Relaxed structures: LaScNiP2

One point defect at a time was put into LaScNiP2: La-on-Sc antisite; Ni vacancy; La vacancy. The perfect cell has 30 atoms. Its lattice was held, and the atoms relaxed.

A neutral La-on-Sc antisite in LaScNiP2 (P63mc), 30-atom cell, relaxed in r2SCAN:
{"group": "P31m", "cell": {"a": 6.97, "c": 13.568}, "sites": [["La", "1a", 0, 0, 0.2714], ["La", "1a", 0, 0, 0.9972], ["La", "2b", "1/3", "2/3", 0.9963], ["La", "3c", 0, 0.3311, 0.5053], ["Ni", "3c", 0, 0.6608, 0.1617], ["Ni", "3c", 0, 0.6671, 0.6774], ["P", "1a", 0, 0, 0.6414], ["P", "2b", "1/3", "2/3", 0.6408], ["P", "3c", 0, 0.3373, 0.133], ["P", "3c", 0, 0.6398, 0.3647], ["P", "3c", 0, 0.6674, 0.8565], ["Sc", "2b", "1/3", "2/3", 0.2632], ["Sc", "3c", 0, 0.3339, 0.7664]]}

A neutral La-on-Sc antisite in LaScNiP2 (P63mc), 30-atom cell, relaxed in PBEsol:
{"group": "P31m", "cell": {"a": 6.905, "c": 13.37}, "sites": [["La", "1a", 0, 0, 0.0027], ["La", "1a", 0, 0, 0.7271], ["La", "2b", "1/3", "2/3", 0.0036], ["La", "3c", 0, 0.6695, 0.4953], ["Ni", "3c", 0, 0.3332, 0.324], ["Ni", "3c", 0, 0.3384, 0.8368], ["P", "1a", 0, 0, 0.3585], ["P", "2b", "1/3", "2/3", 0.3595], ["P", "3c", 0, 0.3327, 0.1433], ["P", "3c", 0, 0.3614, 0.6362], ["P", "3c", 0, 0.6632, 0.8669], ["Sc", "2b", "1/3", "2/3", 0.7366], ["Sc", "3c", 0, 0.6661, 0.233]]}

A neutral Ni vacancy in LaScNiP2 (P63mc), 30-atom cell, relaxed in r2SCAN:
{"group": "P31m", "cell": {"a": 6.97, "c": 13.568}, "sites": [["La", "3c", 0, 0.3322, 0.9999], ["La", "3c", 0, 0.6623, 0.4994], ["Ni", "1a", 0, 0, 0.6756], ["Ni", "2b", "1/3", "2/3", 0.1752], ["Ni", "2b", "1/3", "2/3", 0.675], ["P", "1a", 0, 0, 0.3676], ["P", "1a", 0, 0, 0.8578], ["P", "2b", "1/3", "2/3", 0.353], ["P", "2b", "1/3", "2/3", 0.8574], ["P", "3c", 0, 0.3316, 0.6385], ["P", "3c", 0, 0.6539, 0.1388], ["Sc", "3c", 0, 0.3131, 0.2618], ["Sc", "3c", 0, 0.6666, 0.765]]}

A neutral Ni vacancy in LaScNiP2 (P63mc), 30-atom cell, relaxed in PBEsol:
{"group": "P31m", "cell": {"a": 6.905, "c": 13.37}, "sites": [["La", "3c", 0, 0.3381, 0.5006], ["La", "3c", 0, 0.6682, 0.0002], ["Ni", "1a", 0, 0, 0.3254], ["Ni", "2b", "1/3", "2/3", 0.326], ["Ni", "2b", "1/3", "2/3", 0.826], ["P", "1a", 0, 0, 0.1424], ["P", "1a", 0, 0, 0.6313], ["P", "2b", "1/3", "2/3", 0.1422], ["P", "2b", "1/3", "2/3", 0.6472], ["P", "3c", 0, 0.3455, 0.8609], ["P", "3c", 0, 0.6686, 0.3615], ["Sc", "3c", 0, 0.3337, 0.2344], ["Sc", "3c", 0, 0.6879, 0.7377]]}

A neutral La vacancy in LaScNiP2 (P63mc), 30-atom cell, relaxed in r2SCAN:
{"group": "P31m", "cell": {"a": 6.97, "c": 13.568}, "sites": [["La", "2b", "1/3", "2/3", 0.9979], ["La", "3c", 0, 0.3331, 0.4992], ["Ni", "3c", 0, 0.6609, 0.6734], ["Ni", "3c", 0, 0.6636, 0.1762], ["P", "1a", 0, 0, 0.6392], ["P", "2b", "1/3", "2/3", 0.6372], ["P", "3c", 0, 0.3317, 0.1408], ["P", "3c", 0, 0.6567, 0.8536], ["P", "3c", 0, 0.6682, 0.3561], ["Sc", "1a", 0, 0, 0.259], ["Sc", "2b", "1/3", "2/3", 0.2656], ["Sc", "3c", 0, 0.3237, 0.7696]]}

A neutral La vacancy in LaScNiP2 (P63mc), 30-atom cell, relaxed in PBEsol:
{"group": "P31m", "cell": {"a": 6.905, "c": 13.37}, "sites": [["La", "2b", "1/3", "2/3", 0.0014], ["La", "3c", 0, 0.667, 0.501], ["Ni", "3c", 0, 0.3362, 0.8255], ["Ni", "3c", 0, 0.3382, 0.327], ["P", "1a", 0, 0, 0.3608], ["P", "2b", "1/3", "2/3", 0.3624], ["P", "3c", 0, 0.3318, 0.6436], ["P", "3c", 0, 0.3423, 0.1454], ["P", "3c", 0, 0.6695, 0.8597], ["Sc", "1a", 0, 0, 0.7402], ["Sc", "2b", "1/3", "2/3", 0.734], ["Sc", "3c", 0, 0.6755, 0.2302]]}
